Relaxed crystal structures

Tb2NiRh2 (Cmce), relaxed in PBEsol:
{"group": "Cmce", "cell": {"a": 5.557, "b": 9.144, "c": 7.249}, "sites": [["Tb", "8f", 0, 0.159, 0.3991], ["Ni", "4a", 0, 0, 0], ["Rh", "8e", 0.25, 0.3985, 0.25]]}
